Relaxed structures from a DFT study of a vacancy of O in HfSiO4 (I41/amd)

They can include metastable forms and reference structures, such as a clean host or a free molecule. Learned potentials proposed many of the starting structures, and made any amorphous part.

A periodic cell (Hf30O119Si30, charge +1, net moment 1 μB), relaxed in HSE06:
179
Lattice="9.8718 3.2906 8.9562 3.2906 -9.8718 -8.9562 -3.2906 9.8718 -8.9562" pbc="T T T"
O 0 0.446 -16.773
Si -0.002 1.639 -15.67
O 1.211 -1.66 -15.264
O 1.212 1.636 -14.6
Hf 3.293 1.646 -14.18
O 3.288 -0.443 -13.771
O -0.011 3.723 -13.117
Si 3.288 -1.649 -12.688
Hf -0.002 1.643 -12.707
O 2.087 -4.975 -12.284
O 2.077 1.648 -12.277
O 4.497 1.653 -12.281
O 2.076 -1.64 -11.61
O 4.5 -1.646 -11.614
Si 3.287 -4.926 -11.19
Si 3.289 1.652 -11.202
Hf 0.001 4.952 -11.211
O 0.003 0.441 -10.803
O 6.535 0.427 -10.783
O -0.005 2.873 -10.806
O 6.612 2.856 -10.788
O 3.291 -6.102 -10.072
O 3.28 -3.701 -10.133
O 3.297 0.443 -10.121
O 3.298 2.861 -10.122
Hf 3.295 -1.632 -9.707
Si 6.596 1.64 -9.714
Si 0.003 1.66 -9.748
Hf 3.285 4.936 -9.707
Hf 3.292 -8.152 -9.643
O 5.368 -1.651 -9.289
O 1.214 -1.59 -9.269
O 1.212 4.943 -9.295
O 5.362 4.925 -9.285
O -1.213 4.963 -9.293
O 7.818 1.621 -8.653
O 1.211 1.666 -8.66
O -1.237 8.21 -8.655
O 5.375 -4.928 -8.621
O 5.387 1.657 -8.625
Hf 3.293 -4.91 -8.202
Si 6.579 -1.646 -8.212
Hf 3.316 1.644 -8.222
Si 6.569 4.917 -8.202
Si 0.002 4.976 -8.225
O 3.288 -7.001 -7.772
O 3.29 -2.844 -7.801
O 3.299 -0.424 -7.799
O 3.275 3.713 -7.791
O 3.282 6.138 -7.796
O -0.003 3.755 -7.15
O 6.587 -2.856 -7.132
O 6.574 -0.434 -7.135
O 6.573 3.707 -7.127
O 6.566 6.127 -7.122
O 0.006 6.161 -7.126
Hf 0.005 1.721 -6.849
Hf 6.59 -4.934 -6.712
Si 3.295 -1.635 -6.723
Hf 6.579 1.635 -6.713
Si 3.282 4.928 -6.717
Hf -0.003 8.237 -6.721
O 2.076 -4.929 -6.309
O 4.505 -4.929 -6.307
O 2.039 1.601 -6.3
O 4.48 1.637 -6.303
O 8.658 1.627 -6.306
O 2.074 8.214 -6.307
O 4.5 8.214 -6.308
O 2.07 -1.647 -5.657
O 8.67 -1.631 -5.653
O 4.5 -1.639 -5.64
O 2.065 4.919 -5.641
O 4.492 4.928 -5.638
O 8.656 4.922 -5.644
Si 3.291 -4.938 -5.234
Hf 6.586 -1.646 -5.231
Si 3.264 1.635 -5.228
Si 9.871 1.635 -5.229
Hf 0 4.944 -5.219
Hf 6.574 4.919 -5.217
Si 3.287 8.212 -5.23
O 0 2.685 -4.88
O 6.587 -6.146 -4.813
O 6.59 -3.724 -4.814
O 6.58 0.428 -4.811
O 6.581 2.845 -4.809
O -0.003 6.999 -4.801
O 6.581 6.992 -4.786
O 3.299 -3.727 -4.157
O 9.887 -3.725 -4.162
O 9.869 2.849 -4.155
O 3.281 2.851 -4.154
O 3.283 9.426 -4.157
O -0.001 0.128 -4.086
O 3.244 0.431 -4.14
O 9.88 0.427 -4.146
O 3.29 7.004 -4.149
Si 6.584 -4.935 -3.736
Hf 3.308 -1.656 -3.736
Hf 9.867 -1.649 -3.737
Si 6.585 1.635 -3.73
Hf 3.294 4.928 -3.73
Si 6.579 8.214 -3.718
Si 0 1.705 -3.616
O 1.249 -1.817 -3.302
O 5.379 -1.64 -3.322
O 7.798 -1.648 -3.322
O 1.2 4.899 -3.323
O 5.368 4.917 -3.318
O 7.793 4.918 -3.318
O 5.372 -4.939 -2.661
O 7.796 -4.934 -2.659
O 5.372 1.637 -2.655
O 7.796 1.636 -2.65
O 1.224 1.803 -2.578
O 5.372 8.256 -2.639
O 7.786 8.261 -2.641
Hf 9.859 -4.926 -2.226
Si 6.588 -1.648 -2.242
Hf 9.875 1.65 -2.243
Hf 3.306 1.657 -2.226
Si 6.581 4.919 -2.244
Hf 3.287 8.229 -2.242
O 3.337 -2.856 -1.829
O 9.852 -2.848 -1.828
O 3.259 -0.429 -1.834
O 9.882 -0.423 -1.816
O 3.309 3.731 -1.819
O 3.288 6.149 -1.827
O 6.58 -2.859 -1.164
O 6.589 -0.438 -1.163
O 6.58 3.716 -1.158
O 6.579 6.134 -1.169
Si 3.278 -1.643 -0.759
Si 9.867 -1.641 -0.747
Hf 6.586 1.636 -0.745
Si 3.293 4.943 -0.744
Hf 6.579 8.192 -0.725
O 11.076 -4.936 -0.308
O 4.509 1.642 -0.33
O 2.086 1.653 -0.308
O 8.664 1.693 -0.313
O 4.504 8.231 -0.329
O 8.657 -1.652 0.332
O 11.077 -1.654 0.333
O 4.485 -1.628 0.328
O 4.506 4.943 0.335
O 8.668 4.953 0.298
Hf 6.571 -1.653 0.743
Hf 6.569 4.918 0.741
Hf 6.58 11.519 0.742
Si 3.303 1.649 0.755
Si 9.876 1.693 0.759
O 6.585 9.434 1.115
O 6.583 0.427 1.159
O 6.581 2.851 1.16
O 6.599 7.006 1.164
O 3.296 0.435 1.828
O 9.874 0.436 1.796
O 3.309 2.86 1.831
O 9.874 2.877 1.906
Hf 9.867 -1.692 2.219
Si 6.583 1.638 2.235
Si 6.589 8.235 2.225
O 5.401 4.926 2.652
O 7.84 4.886 2.655
O 5.379 1.643 3.319
O 7.807 1.634 3.302
O 7.805 8.229 3.301
Hf 9.875 1.487 3.665
Si 6.615 4.924 3.729
O 9.868 -0.492 4.099
O 6.634 3.721 4.819
Hf 6.57 1.626 5.221
O 8.626 1.471 5.658
Si 9.873 2.283 6.242
O 8.649 5.095 6.379
O 9.872 2.901 7.707

A periodic cell (Hf30O119Si30, charge +2), relaxed in HSE06:
179
Lattice="9.8718 3.2906 8.9562 3.2906 -9.8718 -8.9562 -3.2906 9.8718 -8.9562" pbc="T T T"
O -0.017 0.433 -16.76
Si -0.009 1.643 -15.68
O 1.204 -1.645 -15.267
O 1.205 1.648 -14.605
Hf 3.273 1.627 -14.2
O 3.261 -0.433 -13.766
O -0.015 3.721 -13.103
Si 3.325 -1.647 -12.697
Hf 0.003 1.648 -12.69
O 2.076 -4.923 -12.269
O 2.087 1.637 -12.288
O 4.518 1.63 -12.289
O 4.581 -1.605 -11.665
O 2.123 -1.665 -11.604
Si 3.283 -4.935 -11.185
Si 3.299 1.605 -11.22
Hf -0.03 4.935 -11.21
O 6.579 0.412 -10.946
O 0.013 0.446 -10.784
O 0.015 2.87 -10.776
O 6.565 2.867 -10.792
O 3.271 -6.146 -10.109
O 3.303 -3.719 -10.114
O 3.293 0.413 -10.125
O 3.301 2.823 -10.142
Si 6.576 1.589 -9.774
Hf 3.283 4.859 -9.835
Hf 3.287 -8.226 -9.698
Hf 3.275 -1.655 -9.696
Si 0.011 1.655 -9.702
O 5.381 -1.661 -9.284
O 1.214 -1.63 -9.288
O -1.188 4.944 -9.287
O 1.253 4.979 -9.284
O 5.324 4.994 -9.286
O 5.364 1.593 -8.688
O 7.78 1.583 -8.684
O 5.368 -4.954 -8.617
O 1.231 1.657 -8.63
O -1.213 8.215 -8.627
Hf 3.285 -4.94 -8.205
Si 6.582 -1.653 -8.185
Hf 3.297 1.629 -8.22
Si 0.031 4.946 -8.211
Si 6.547 4.948 -8.209
O 3.296 3.875 -7.871
O 3.282 -7.017 -7.799
O 3.293 -2.851 -7.798
O 3.3 -0.427 -7.794
O 6.564 3.714 -7.162
O 6.584 -2.865 -7.125
O 6.573 -0.436 -7.127
O 0.015 3.73 -7.138
O 0.049 6.15 -7.123
O 6.527 6.148 -7.116
O 3.293 6.426 -7.087
Hf 6.579 -4.945 -6.721
Si 3.299 -1.645 -6.716
Hf 6.588 1.643 -6.743
Hf 0.006 1.657 -6.715
Hf -0.019 8.232 -6.719
Si 3.292 4.848 -6.606
O 2.077 -4.944 -6.307
O 4.5 -4.942 -6.3
O 2.097 1.673 -6.313
O 4.501 1.678 -6.331
O 8.654 1.653 -6.324
O 2.049 8.38 -6.273
O 4.525 8.385 -6.264
Si 3.287 7.525 -5.727
O 4.508 -1.656 -5.636
O 2.084 -1.644 -5.645
O 8.657 -1.625 -5.635
O 2.071 4.778 -5.561
O 4.512 4.775 -5.561
O 8.654 4.933 -5.645
Si 3.285 -4.944 -5.228
Hf 6.58 -1.65 -5.212
Si 3.303 1.626 -5.229
Si 9.863 1.659 -5.237
Hf -0.017 4.925 -5.209
Hf 6.597 4.924 -5.21
O 6.595 -6.166 -4.831
O 6.578 -3.733 -4.823
O -0.005 0.436 -4.812
O 6.574 0.425 -4.808
O 6.6 2.849 -4.822
O -0.013 2.855 -4.802
O 0.041 7.01 -4.814
O 6.54 7.016 -4.81
O 3.309 0.405 -4.167
O 9.864 0.454 -4.151
O 9.874 2.866 -4.154
O 3.288 7.002 -4.219
O 3.274 -3.736 -4.145
O 9.877 -3.678 -4.133
O 3.297 2.804 -4.111
Si 6.58 -4.952 -3.771
Hf 3.288 -1.663 -3.734
Hf 9.869 -1.607 -3.726
Si -0.003 1.642 -3.727
Si 6.588 1.644 -3.74
Hf 3.29 4.841 -3.678
Si 6.543 8.234 -3.74
O 5.368 -1.702 -3.295
O 7.79 -1.685 -3.294
O 1.205 -1.639 -3.325
O 1.214 4.932 -3.289
O 5.369 4.941 -3.289
O 7.796 4.95 -3.313
O 5.37 -4.962 -2.685
O 7.791 -4.951 -2.684
O 5.379 1.655 -2.655
O 7.798 1.658 -2.657
O 5.288 8.276 -2.709
O 1.207 1.636 -2.65
O 7.746 8.213 -2.644
Hf 9.884 -4.872 -2.215
Si 6.578 -1.692 -2.222
Hf 3.291 1.603 -2.237
Hf 9.883 1.664 -2.249
Si 6.589 4.96 -2.23
Hf 3.291 8.12 -2.137
O 3.279 -2.872 -1.827
O 9.869 -2.829 -1.814
O 3.291 -0.455 -1.832
O 9.87 -0.41 -1.822
O 3.293 3.69 -1.807
O 3.292 6.102 -1.811
O 6.578 -0.433 -1.185
O 6.573 6.174 -1.157
O 6.58 10.303 -1.179
O 6.581 -2.875 -1.075
O 6.597 3.751 -1.148
Si 3.285 -1.662 -0.75
Hf 6.587 1.697 -0.776
Si 9.868 -1.616 -0.74
Si 3.293 4.89 -0.721
Hf 6.602 8.243 -0.732
O 11.05 -4.915 -0.334
O 2.078 1.632 -0.333
O 4.509 1.634 -0.339
O 8.66 1.665 -0.34
O 4.495 8.215 -0.327
O 4.509 -1.646 0.319
O 8.644 -1.623 0.327
O 11.073 -1.629 0.339
O 4.509 4.924 0.339
O 8.672 4.947 0.333
Hf 6.575 -1.482 0.677
Si 3.295 1.639 0.737
Si 9.868 1.662 0.742
Hf 6.573 11.522 0.727
Hf 6.592 4.959 0.753
O 6.586 0.494 1.119
O 6.584 2.888 1.193
O 6.583 7.034 1.165
O 6.58 9.446 1.151
O 3.292 0.431 1.819
O 9.867 0.45 1.82
O 3.309 2.847 1.817
O 9.865 2.869 1.826
Hf 9.878 -1.626 2.242
Si 6.584 1.662 2.245
Si 6.578 8.246 2.243
O 5.371 4.974 2.66
O 7.799 4.976 2.657
O 7.792 8.248 3.316
O 5.393 1.61 3.351
O 7.774 1.618 3.353
Hf 9.891 1.649 3.726
Si 6.585 5.018 3.719
O 9.899 -0.422 4.148
O 6.585 3.8 4.809
Hf 6.583 1.847 5.205
O 8.645 1.658 5.632
O 8.651 4.936 6.306
Si 9.865 1.65 6.707
O 9.86 2.856 7.79

A periodic cell (Hf30O119Si30), relaxed in HSE06:
179
Lattice="9.8718 3.2906 8.9562 3.2906 -9.8718 -8.9562 -3.2906 9.8718 -8.9562" pbc="T T T"
O -0.005 0.431 -16.756
Si -0.005 1.642 -15.678
O 1.216 -1.648 -15.262
O 1.206 1.644 -14.599
Hf 3.281 1.642 -14.186
O 3.281 -0.431 -13.763
O -0.005 3.724 -13.104
Si 3.293 -1.644 -12.688
Hf -0.003 1.644 -12.69
O 2.078 -4.937 -12.272
O 2.081 1.65 -12.277
O 4.507 1.625 -12.281
O 2.082 -1.652 -11.609
O 4.509 -1.623 -11.615
Si 3.29 -4.935 -11.195
Si 3.293 1.643 -11.201
Hf -0.001 4.936 -11.196
O 6.583 0.41 -10.866
O 0.001 0.433 -10.784
O 6.583 2.832 -10.802
O -0.001 2.856 -10.782
O 3.288 -6.148 -10.12
O 3.294 -3.722 -10.119
O 3.283 0.432 -10.123
O 3.298 2.855 -10.123
Hf 3.291 -8.228 -9.707
Hf 3.288 -1.644 -9.701
Si 0.001 1.644 -9.705
Si 6.585 1.607 -9.74
Hf 3.29 4.942 -9.703
O 1.211 -1.646 -9.289
O 5.371 -1.65 -9.285
O -1.211 4.936 -9.286
O 1.212 4.934 -9.288
O 5.371 4.927 -9.293
O 5.375 1.605 -8.658
O 7.794 1.605 -8.657
O 5.365 -4.946 -8.623
O 1.213 1.645 -8.628
O -1.208 8.228 -8.628
Hf 3.28 -4.937 -8.207
Si 6.582 -1.653 -8.206
Hf 3.293 1.647 -8.217
Si 0.002 4.937 -8.209
Si 6.58 4.93 -8.213
O 3.285 -7.018 -7.798
O 3.291 -2.856 -7.794
O 3.292 -0.433 -7.797
O 3.293 3.728 -7.792
O 3.291 6.15 -7.793
O 6.58 -2.864 -7.131
O 6.583 -0.443 -7.13
O 0.002 3.725 -7.132
O 6.58 3.712 -7.144
O 0.004 6.147 -7.13
O 6.576 6.14 -7.133
Hf 6.576 -4.94 -6.715
Si 3.294 -1.644 -6.718
Hf 0.003 1.646 -6.719
Hf 6.585 1.636 -6.731
Si 3.291 4.944 -6.715
Hf 0.025 8.228 -6.709
O 2.071 -4.936 -6.303
O 4.497 -4.938 -6.301
O 2.082 1.647 -6.306
O 4.506 1.648 -6.315
O 8.662 1.643 -6.313
O 2.088 8.275 -6.274
O 4.492 8.275 -6.274
O 8.661 -1.651 -5.638
O 2.083 -1.641 -5.641
O 4.504 -1.645 -5.639
O 2.081 4.946 -5.636
O 4.501 4.946 -5.637
O 8.657 4.931 -5.643
Si 3.282 -4.935 -5.226
Hf 6.582 -1.648 -5.218
Si 9.875 1.642 -5.231
Si 3.296 1.655 -5.23
Hf 0 4.938 -5.224
Hf 6.579 4.934 -5.226
Si 3.29 8.44 -5.117
O 6.582 -6.152 -4.809
O 6.579 -3.729 -4.808
O -0.003 0.431 -4.811
O 6.583 0.433 -4.815
O 0.002 2.856 -4.81
O 6.581 2.856 -4.816
O 0.002 7.015 -4.806
O 6.578 7.013 -4.807
O 3.297 0.441 -4.152
O 9.87 0.431 -4.151
O 3.295 2.869 -4.155
O 9.872 2.854 -4.151
O 3.286 -3.724 -4.146
O 9.872 -3.736 -4.143
O 3.29 7.089 -4.131
Si 6.58 -4.94 -3.732
Hf 3.295 -1.642 -3.73
Hf 9.87 -1.649 -3.73
Si 0 1.644 -3.734
Si 6.583 1.646 -3.738
Hf 3.289 4.967 -3.745
Si 6.578 8.227 -3.733
O 1.211 -1.641 -3.321
O 5.372 -1.646 -3.314
O 7.791 -1.648 -3.314
O 1.212 4.942 -3.317
O 5.366 4.941 -3.318
O 7.79 4.934 -3.318
O 5.369 -4.939 -2.655
O 7.794 -4.943 -2.658
O 1.211 1.644 -2.658
O 5.372 1.646 -2.659
O 7.794 1.646 -2.659
O 5.361 8.248 -2.659
O 7.787 8.22 -2.652
Hf 9.871 -4.943 -2.237
Si 6.582 -1.647 -2.229
Hf 3.293 1.649 -2.247
Hf 9.871 1.642 -2.243
Si 6.578 4.936 -2.24
Hf 3.29 8.183 -2.229
O 3.295 -2.856 -1.823
O 9.866 -2.862 -1.822
O 3.297 -0.433 -1.825
O 9.865 -0.438 -1.823
O 3.288 3.72 -1.83
O 3.288 6.134 -1.817
O 6.582 -2.861 -1.158
O 6.582 -0.432 -1.158
O 6.58 3.725 -1.162
O 6.575 6.149 -1.165
O 6.591 10.302 -1.166
Hf 6.581 1.64 -0.752
Si 3.297 -1.644 -0.744
Si 9.864 -1.65 -0.743
Si 3.286 4.918 -0.743
Hf 6.584 8.227 -0.745
O 11.081 -4.943 -0.337
O 2.077 1.645 -0.334
O 4.501 1.648 -0.334
O 8.661 1.647 -0.334
O 4.502 8.221 -0.329
O 4.507 -1.647 0.339
O 8.654 -1.65 0.34
O 11.078 -1.647 0.33
O 4.499 4.928 0.332
O 8.661 4.936 0.329
Si 3.289 1.644 0.742
Si 9.871 1.645 0.744
Hf 6.58 4.935 0.744
Hf 6.59 11.513 0.741
Hf 6.58 -1.641 0.794
O 6.581 0.445 1.151
O 6.582 2.861 1.168
O 6.582 7.012 1.162
O 6.583 9.434 1.161
O 3.287 0.436 1.823
O 9.874 0.436 1.824
O 3.292 2.854 1.824
O 9.869 2.857 1.822
Hf 9.844 -1.646 2.246
Si 6.581 1.643 2.234
Si 6.582 8.223 2.24
O 5.368 4.933 2.655
O 7.793 4.934 2.654
O 5.374 1.63 3.32
O 7.788 1.63 3.321
O 7.793 8.222 3.317
Hf 9.882 1.643 3.727
Si 6.581 4.931 3.729
O 9.881 -0.432 4.149
O 6.581 3.709 4.802
Hf 6.582 1.644 5.196
O 8.657 1.624 5.631
O 8.658 4.931 6.298
Si 9.871 1.641 6.711
O 9.866 2.854 7.786

A periodic cell (Hf30O119Si30), relaxed in HSE06:
179
Lattice="9.8718 3.2906 8.9562 3.2906 -9.8718 -8.9562 -3.2906 9.8718 -8.9562" pbc="T T T"
O -0.006 0.434 -16.748
Si -0.008 1.645 -15.669
O 1.207 -1.647 -15.259
O 1.203 1.643 -14.593
Hf 3.281 1.641 -14.194
O 3.289 -0.436 -13.775
O 0 3.722 -13.102
Si 3.288 -1.649 -12.694
Hf -0.003 1.644 -12.681
O 2.079 -4.939 -12.269
O 2.079 1.643 -12.278
O 4.501 1.645 -12.279
O 2.076 -1.644 -11.614
O 4.499 -1.646 -11.614
Si 3.292 -4.939 -11.195
Si 3.291 1.643 -11.201
Hf 0.003 4.931 -11.193
O -0.003 0.435 -10.777
O 6.579 0.436 -10.781
O -0.001 2.854 -10.777
O 6.586 2.86 -10.781
O 3.313 -6.155 -10.122
O 3.284 -3.728 -10.116
O 3.291 0.432 -10.122
O 3.291 2.854 -10.122
Hf 3.247 -8.227 -9.692
Hf 3.287 -1.645 -9.706
Si -0.002 1.644 -9.692
Si 6.581 1.648 -9.703
Hf 3.294 4.934 -9.71
O 1.207 -1.639 -9.286
O 5.368 -1.647 -9.29
O -1.211 4.931 -9.286
O 1.212 4.929 -9.288
O 5.365 4.938 -9.293
O 5.368 -4.929 -8.63
O 1.213 1.644 -8.621
O 5.371 1.646 -8.625
O 7.795 1.651 -8.628
O -1.215 8.217 -8.629
Hf 3.292 -4.934 -8.208
Si 6.58 -1.646 -8.212
Hf 3.285 1.645 -8.215
Si 0.001 4.929 -8.207
Si 6.563 4.94 -8.206
O 3.286 -7.016 -7.792
O 3.29 -2.857 -7.795
O 3.292 -0.434 -7.797
O 3.294 3.725 -7.797
O 3.29 6.149 -7.797
O 6.581 -2.859 -7.135
O 6.581 -0.435 -7.134
O -0.002 3.719 -7.124
O 6.573 3.727 -7.131
O 0.001 6.144 -7.135
O 6.571 6.151 -7.13
Hf 6.583 -4.939 -6.724
Si 3.29 -1.645 -6.719
Hf 0.004 1.646 -6.669
Hf 6.58 1.646 -6.719
Si 3.289 4.937 -6.721
Hf -0.004 8.218 -6.722
O 2.08 -4.936 -6.301
O 4.503 -4.938 -6.304
O 2.09 1.645 -6.312
O 4.507 1.644 -6.295
O 8.657 1.644 -6.301
O 2.076 8.231 -6.307
O 4.499 8.231 -6.305
O 2.081 -1.648 -5.639
O 4.502 -1.643 -5.641
O 8.66 -1.648 -5.639
O 2.081 4.939 -5.64
O 4.499 4.934 -5.639
O 8.652 4.936 -5.637
Si 3.292 -4.94 -5.225
Hf 6.582 -1.648 -5.225
Si 3.289 1.645 -5.229
Si 9.868 1.644 -5.223
Hf 0.002 4.91 -5.216
Hf 6.577 4.94 -5.222
Si 3.287 8.231 -5.228
O 6.584 -6.152 -4.821
O 6.583 -3.728 -4.812
O 0.048 0.444 -4.781
O 6.58 0.433 -4.809
O 0.049 2.848 -4.781
O 6.578 2.858 -4.808
O -0.003 7.01 -4.812
O 6.579 7.02 -4.807
O 3.29 7.02 -4.15
O 3.295 -3.729 -4.147
O 9.882 -3.726 -4.143
O 3.275 0.438 -4.143
O 9.867 0.434 -4.145
O 3.275 2.853 -4.143
O 9.866 2.856 -4.145
O 3.286 9.441 -4.149
Si 6.591 -4.942 -3.737
Hf 3.288 -1.656 -3.736
Hf 9.874 -1.645 -3.73
Si 6.576 1.645 -3.734
Hf 3.287 4.945 -3.737
Si 6.582 8.235 -3.732
Si 0.214 1.646 -3.624
O 1.214 -1.654 -3.314
O 5.367 -1.643 -3.318
O 7.792 -1.647 -3.317
O 1.214 4.945 -3.314
O 5.365 4.934 -3.316
O 7.788 4.938 -3.315
O 5.377 -4.942 -2.659
O 7.805 -4.94 -2.662
O 5.354 1.645 -2.661
O 5.369 8.231 -2.654
O 7.793 8.231 -2.653
O 7.781 1.645 -2.65
Hf 9.903 -4.935 -2.252
Hf 3.289 1.645 -2.267
Si 6.58 -1.645 -2.241
Hf 9.868 1.647 -2.236
Si 6.577 4.937 -2.238
Hf 3.289 8.229 -2.24
O 3.295 -2.857 -1.827
O 9.878 -2.858 -1.823
O 3.269 -0.43 -1.832
O 9.87 -0.433 -1.822
O 3.27 3.719 -1.832
O 3.295 6.145 -1.828
O 6.58 -2.857 -1.164
O 6.577 -0.432 -1.165
O 6.574 3.723 -1.164
O 6.577 6.148 -1.162
O 6.575 10.311 -1.159
Si 3.286 -1.644 -0.752
Si 3.288 4.933 -0.751
Si 9.873 -1.646 -0.746
Hf 6.574 1.646 -0.744
Hf 6.581 8.227 -0.747
O 2.055 1.643 -0.417
O 4.477 1.643 -0.353
O 11.07 -4.934 -0.324
O 8.655 1.651 -0.329
O 4.501 8.227 -0.333
O 4.499 -1.639 0.323
O 8.659 -1.643 0.329
O 11.085 -1.649 0.331
O 4.5 4.928 0.326
O 8.656 4.935 0.335
Hf 6.579 -1.646 0.743
Si 3.252 1.641 0.71
Hf 6.587 4.937 0.747
Hf 6.582 11.514 0.748
Si 9.867 1.653 0.75
O 6.574 0.436 1.157
O 6.572 2.856 1.157
O 6.579 7.015 1.162
O 6.581 9.437 1.163
O 3.25 0.433 1.793
O 9.87 0.439 1.823
O 3.251 2.851 1.792
O 9.867 2.863 1.833
Hf 9.87 -1.635 2.242
Si 6.575 1.646 2.237
Si 6.582 8.224 2.241
O 5.373 4.933 2.657
O 7.795 4.935 2.656
O 5.357 1.646 3.306
O 7.785 1.651 3.316
O 7.792 8.222 3.319
Hf 9.871 1.673 3.74
Si 6.589 4.936 3.734
O 9.871 -0.426 4.146
O 6.591 3.725 4.813
Hf 6.58 1.647 5.223
O 8.659 1.649 5.642
O 8.735 4.936 6.318
Si 9.872 1.648 6.717
O 9.893 2.865 7.79

A periodic cell (Hf30O119Si30, charge -1, net moment 1 μB), relaxed in HSE06:
179
Lattice="9.8718 3.2906 8.9562 3.2906 -9.8718 -8.9562 -3.2906 9.8718 -8.9562" pbc="T T T"
O 0.002 0.429 -16.754
Si 0.002 1.641 -15.676
O 1.219 -1.654 -15.257
O 1.21 1.639 -14.592
Hf 3.292 1.643 -14.19
O 3.289 -0.438 -13.77
O -0.001 3.723 -13.105
Si 3.296 -1.646 -12.687
Hf 0.009 1.641 -12.687
O 2.084 -4.941 -12.271
O 4.526 1.562 -12.3
O 2.096 1.652 -12.27
O 2.081 -1.649 -11.614
O 4.5 -1.62 -11.601
Si 3.296 -4.934 -11.194
Si 3.325 1.631 -11.207
Hf 0.001 4.937 -11.196
O 0.007 0.431 -10.783
O 6.583 0.429 -10.771
O 0.001 2.854 -10.784
O 6.584 2.933 -10.633
O 3.303 -6.145 -10.117
O 3.292 -3.721 -10.118
O 3.292 0.432 -10.114
O 3.33 2.85 -10.131
Hf 3.278 -8.23 -9.71
Hf 3.294 -1.642 -9.699
Si 0.006 1.643 -9.705
Si 6.584 1.653 -9.698
Hf 3.303 4.941 -9.705
O 1.216 -1.648 -9.296
O 5.362 -1.648 -9.256
O -1.209 4.934 -9.286
O 1.213 4.931 -9.29
O 5.357 4.975 -9.268
O 5.369 -4.928 -8.626
O 5.373 1.604 -8.605
O 7.794 1.603 -8.604
O 1.218 1.652 -8.63
O -1.215 8.23 -8.633
Hf 3.283 -4.939 -8.206
Si 6.583 -1.65 -8.192
Hf 3.301 1.65 -8.209
Si 0.004 4.935 -8.21
Si 6.582 4.945 -8.213
O 3.303 -7.016 -7.79
O 3.283 -2.856 -7.788
O 3.281 -0.43 -7.788
O 3.29 3.73 -7.787
O 3.279 6.152 -7.798
O 6.583 -2.864 -7.119
O 6.582 -0.445 -7.108
O 0.003 3.724 -7.132
O 6.58 3.724 -7.14
O 0.002 6.146 -7.133
O 6.582 6.145 -7.117
Hf 6.586 -4.941 -6.715
Si 3.288 -1.643 -6.713
Hf -0.004 1.643 -6.718
Hf 6.584 1.64 -6.72
Si 3.289 4.952 -6.717
Hf 0.03 8.229 -6.716
O 2.075 -4.938 -6.303
O 4.501 -4.935 -6.299
O 8.665 1.641 -6.293
O 2.077 1.656 -6.3
O 4.501 1.657 -6.296
O 2.083 8.269 -6.296
O 4.497 8.27 -6.296
O 8.661 -1.654 -5.636
O 2.08 -1.64 -5.632
O 4.499 -1.643 -5.635
O 8.664 4.93 -5.64
O 2.081 4.961 -5.635
O 4.5 4.964 -5.638
Si 3.285 -4.935 -5.226
Hf 6.581 -1.65 -5.215
Si 9.882 1.633 -5.222
Si 3.288 1.672 -5.22
Hf 0 4.939 -5.222
Hf 6.584 4.941 -5.229
Si 3.29 8.514 -5.142
O 6.58 -6.156 -4.807
O 6.579 -3.732 -4.808
O -0.001 0.43 -4.809
O 6.581 0.434 -4.805
O 0.001 2.856 -4.812
O 6.582 2.862 -4.811
O 0.005 7.012 -4.803
O 6.581 7.014 -4.8
O 9.872 -3.75 -4.168
O 3.289 2.89 -4.15
O 3.285 -3.722 -4.147
O 9.876 0.42 -4.144
O 3.289 0.453 -4.148
O 9.881 2.848 -4.145
O 3.291 7.157 -4.144
Hf 3.291 11.128 -3.874
Si 6.579 -4.943 -3.73
Hf 9.871 -1.682 -3.727
Hf 3.282 -1.636 -3.729
Si -0.001 1.644 -3.735
Si 6.582 1.65 -3.735
Hf 3.293 5.015 -3.75
Si 6.581 8.229 -3.729
O 7.786 -1.654 -3.317
O 1.195 -1.638 -3.314
O 5.365 -1.648 -3.316
O 1.216 4.95 -3.318
O 7.797 4.937 -3.318
O 5.37 4.953 -3.321
O 5.363 -4.943 -2.659
O 1.214 1.644 -2.662
O 7.795 1.649 -2.66
O 5.37 1.652 -2.659
O 7.796 8.226 -2.654
O 7.782 -4.933 -2.649
O 5.376 8.252 -2.643
Hf 9.871 -5.002 -2.261
Si 6.576 -1.649 -2.234
Hf 9.875 1.631 -2.243
Hf 3.287 1.663 -2.247
Si 6.582 4.942 -2.243
Hf 3.293 8.225 -2.206
O 3.287 -2.854 -1.826
O 9.869 -2.87 -1.84
O 3.291 -0.43 -1.829
O 9.869 -0.446 -1.822
O 3.29 3.726 -1.827
O 3.292 6.137 -1.836
O 6.57 -2.86 -1.161
O 6.581 -0.431 -1.171
O 6.58 3.728 -1.171
O 6.582 6.152 -1.164
O 6.582 10.301 -1.157
Si 9.869 -1.668 -0.753
Hf 6.58 1.642 -0.757
Si 3.289 -1.64 -0.749
Si 3.289 4.931 -0.749
Hf 6.582 8.227 -0.74
O 11.097 -4.896 -0.312
O 2.072 1.643 -0.342
O 4.496 1.65 -0.336
O 8.666 1.646 -0.337
O 4.513 8.222 -0.299
O 8.657 -1.66 0.329
O 11.082 -1.659 0.325
O 4.502 -1.644 0.328
O 4.502 4.94 0.329
O 8.664 4.936 0.327
Si 3.28 1.645 0.737
Si 9.878 1.644 0.74
Hf 6.581 11.511 0.749
Hf 6.581 -1.644 0.787
Hf 6.582 4.93 0.753
O 6.581 0.442 1.125
O 6.582 2.855 1.137
O 6.589 7.007 1.169
O 6.591 9.431 1.17
O 3.27 0.435 1.814
O 9.892 0.434 1.815
O 3.27 2.859 1.812
O 9.891 2.86 1.811
Hf 9.841 -1.646 2.241
Si 6.581 1.641 2.211
Si 6.585 8.217 2.246
O 5.374 4.901 2.654
O 7.791 4.903 2.653
O 7.821 1.65 3.252
O 5.341 1.651 3.251
O 7.797 8.218 3.321
Hf 9.87 1.645 3.724
Si 6.582 4.865 3.753
O 9.876 -0.436 4.143
O 6.582 3.671 4.837
O 8.637 1.561 5.612
O 8.669 4.944 6.305
Si 9.839 1.629 6.705
O 9.832 2.848 7.778
